Relaxed structures: P42/mcm AgTaF6(001) on P42/nmc ZrO2(001)

2 cells of AgTaF6(001) on 4 of ZrO2(001), with [100] along [110]; the film is strained by +2.7% and +2.7% in the plane and −2.9% along its normal. The learned potential PET-MAD placed the film on the substrate, for up to three pairs of terminations. DFT then relaxed up to 6 Å on each side of the interface, with the rest of the substrate held and the rest of the film rigid, and the same atoms of each slab alone.

The interface (8 Ag, 48 F, 56 O, 8 Ta and 28 Zr atoms), relaxed in r2SCAN+rVV10:
148
Lattice="3.5958 3.5958 0 -7.1917 7.1917 0 0 0 48" pbc="T T F"
O -1.817 3.603 6.658
O 1.779 3.603 6.658
O -5.412 7.199 6.658
O -1.817 7.199 6.658
Zr 1.781 1.804 7.606
Zr -1.815 5.4 7.606
Zr 1.781 5.4 7.606
Zr -1.815 8.995 7.606
O -0.016 1.808 8.543
O -3.612 5.404 8.543
O -0.016 5.404 8.543
O -3.612 9 8.543
O -1.815 3.605 9.275
O 1.781 3.605 9.275
O -5.41 7.201 9.275
O -1.815 7.201 9.275
Zr -0.019 3.597 10.246
Zr 3.577 3.597 10.246
Zr -3.615 7.193 10.246
Zr -0.019 7.193 10.246
O -0.007 1.799 11.251
O -3.602 5.395 11.251
O -0.006 5.395 11.251
O -3.602 8.991 11.251
O -1.799 3.596 11.855
O 1.796 3.596 11.855
O -5.395 7.192 11.855
O -1.799 7.192 11.855
Zr -1.798 1.798 12.865
Zr 1.798 1.798 12.865
Zr -5.394 5.394 12.865
Zr -1.798 5.394 12.865
O 0 1.798 13.906
O -3.596 5.394 13.906
O 0 5.394 13.906
O -3.596 8.99 13.906
O -1.798 3.596 14.425
O 1.798 3.596 14.425
O -5.394 7.192 14.425
O -1.798 7.192 14.425
Zr 0 0 15.466
Zr -3.596 3.596 15.466
Zr 0 3.596 15.466
Zr -3.596 7.192 15.466
O 0 1.798 16.507
O -3.596 5.394 16.507
O 0 5.394 16.507
O -3.596 8.99 16.507
O -1.798 3.596 17.025
O 1.798 3.596 17.025
O -5.394 7.192 17.025
O -1.798 7.192 17.025
Zr -1.798 1.798 18.066
Zr 1.798 1.798 18.066
Zr -5.394 5.394 18.066
Zr -1.798 5.394 18.066
O -0.004 1.786 19.109
O -3.594 5.398 19.076
O 0.001 5.409 19.109
O -3.599 8.993 19.076
O -5.4 7.187 19.632
O -1.799 7.202 19.63
O -1.79 3.603 19.67
O 1.779 3.592 19.672
Zr 0.006 0.011 20.667
Zr -0.005 3.592 20.712
Zr -3.597 7.19 20.65
Zr -0.013 7.176 20.669
O -3.566 5.389 21.631
O -3.685 8.991 21.628
O -0.086 1.791 21.733
O 0.036 5.395 21.733
O -1.776 7.199 22.243
O -1.786 3.605 22.344
O -5.471 7.176 22.25
O 1.725 3.579 22.354
Zr -1.863 5.422 23.294
Zr 1.778 5.391 23.298
Zr -5.367 8.953 23.299
Zr -1.814 8.985 23.267
O -3.595 5.673 24.128
O -3.632 8.691 24.123
O -0.051 1.646 24.408
O 0.005 5.513 24.407
F -2.009 3.639 24.945
F -5.732 7.042 24.881
F -1.493 7.319 24.873
F 1.97 3.513 24.955
Ag -3.612 7.176 26.068
Ta -0.033 0.535 26.153
Ta -0.007 6.622 26.15
F -3.53 4.896 26.628
F -3.694 9.45 26.629
F 0.289 2.285 26.787
F -0.327 4.871 26.786
F -2.207 2.969 27.397
F 2.173 4.183 27.407
F -1.527 6.849 27.351
F -5.704 7.5 27.356
Ag -0.021 3.58 28.76
Ag -3.622 7.177 28.815
F -3.64 4.915 29.526
F -3.579 9.44 29.526
F -0.008 1.348 29.575
F -0.019 5.816 29.574
F -1.701 3.602 30.889
F 1.669 3.561 30.886
Ta 3.58 3.581 30.887
F -5.297 7.197 30.889
F -1.927 7.157 30.886
Ta -0.016 7.177 30.887
F -0.005 1.368 32.205
F -3.601 4.964 32.205
F -0.027 5.794 32.205
F -3.623 9.39 32.205
Ag -0.013 3.582 33.14
Ag -3.609 7.178 33.14
F -2.241 3.586 34.063
F 2.215 3.569 34.059
F -5.837 7.181 34.063
F -1.381 7.165 34.059
F 0.001 1.905 35.383
Ta 3.581 3.582 35.388
F -0.036 5.258 35.391
F -3.595 5.501 35.383
Ta -0.015 7.178 35.388
F -3.632 8.854 35.391
F -2.249 3.596 36.721
F 2.214 3.572 36.715
F -5.845 7.192 36.721
F -1.382 7.168 36.715
Ag -0.016 3.573 37.561
Ag -3.611 7.161 37.64
F -3.823 4.946 38.626
F -3.424 9.391 38.612
F 0.131 1.468 38.708
F -0.207 5.679 38.71
F -1.929 3.517 39.773
F 1.863 3.606 39.759
F -2.139 7.096 39.822
F -5.118 7.251 39.814
Ta -6.994 7.16 39.928
Ta -0.262 7.174 39.938
Ag -0.029 3.574 41.134
F 0.083 1.323 41.321
F -3.768 4.819 41.325
F -0.163 5.82 41.334
F -3.484 9.509 41.311

The strained slab of P42/mcm AgTaF6(001) alone (8 Ag, 48 F and 8 Ta atoms), relaxed in r2SCAN+rVV10:
64
Lattice="3.5958 3.5958 0 -7.1917 7.1917 0 0 0 30.24" pbc="T T F"
F -1.323 6.991 6.939
F 2.395 3.433 6.96
F -2.365 3.755 6.977
F -5.836 7.377 6.957
Ag -3.579 7.173 7.122
Ta 0.002 0.155 8.348
Ta 0.014 7.016 8.347
F -0.175 2.028 8.407
F 0.191 5.143 8.397
F -3.879 5.322 8.584
F -3.307 9.038 8.574
F -1.493 6.829 9.541
F -5.7 7.524 9.564
F -2.231 3.575 9.67
F 2.232 3.589 9.655
Ag 0.005 3.583 10.596
Ag -3.591 7.179 10.676
F -3.677 4.923 11.519
F -3.54 9.433 11.519
F -0.045 1.371 11.561
F 0.018 5.794 11.561
F -1.697 3.603 12.871
F 1.673 3.563 12.868
Ta 3.584 3.583 12.869
F -5.293 7.199 12.871
F -1.923 7.159 12.868
Ta -0.012 7.178 12.869
F -0.001 1.369 14.187
F -3.597 4.965 14.187
F -0.023 5.795 14.187
F -3.619 9.391 14.187
Ag -0.009 3.583 15.123
Ag -3.605 7.179 15.123
F -2.237 3.587 16.046
F 2.218 3.57 16.041
F -5.833 7.183 16.046
F -1.377 7.166 16.041
F 0.005 1.907 17.365
Ta 3.585 3.584 17.37
F -0.032 5.259 17.373
F -3.59 5.502 17.365
Ta -0.011 7.179 17.37
F -3.628 8.855 17.373
F -2.245 3.597 18.703
F 2.218 3.573 18.698
F -5.841 7.193 18.703
F -1.378 7.169 18.698
Ag -0.012 3.574 19.544
Ag -3.607 7.162 19.622
F -3.819 4.947 20.609
F -3.42 9.392 20.594
F 0.136 1.47 20.691
F -0.203 5.681 20.692
F 1.867 3.607 21.741
F -1.925 3.518 21.755
F -2.135 7.097 21.804
F -5.114 7.252 21.796
Ta -6.99 7.161 21.91
Ta -0.258 7.175 21.921
Ag -0.025 3.575 23.116
F 0.087 1.324 23.303
F -3.764 4.82 23.307
F -0.159 5.821 23.316
F -3.48 9.511 23.294
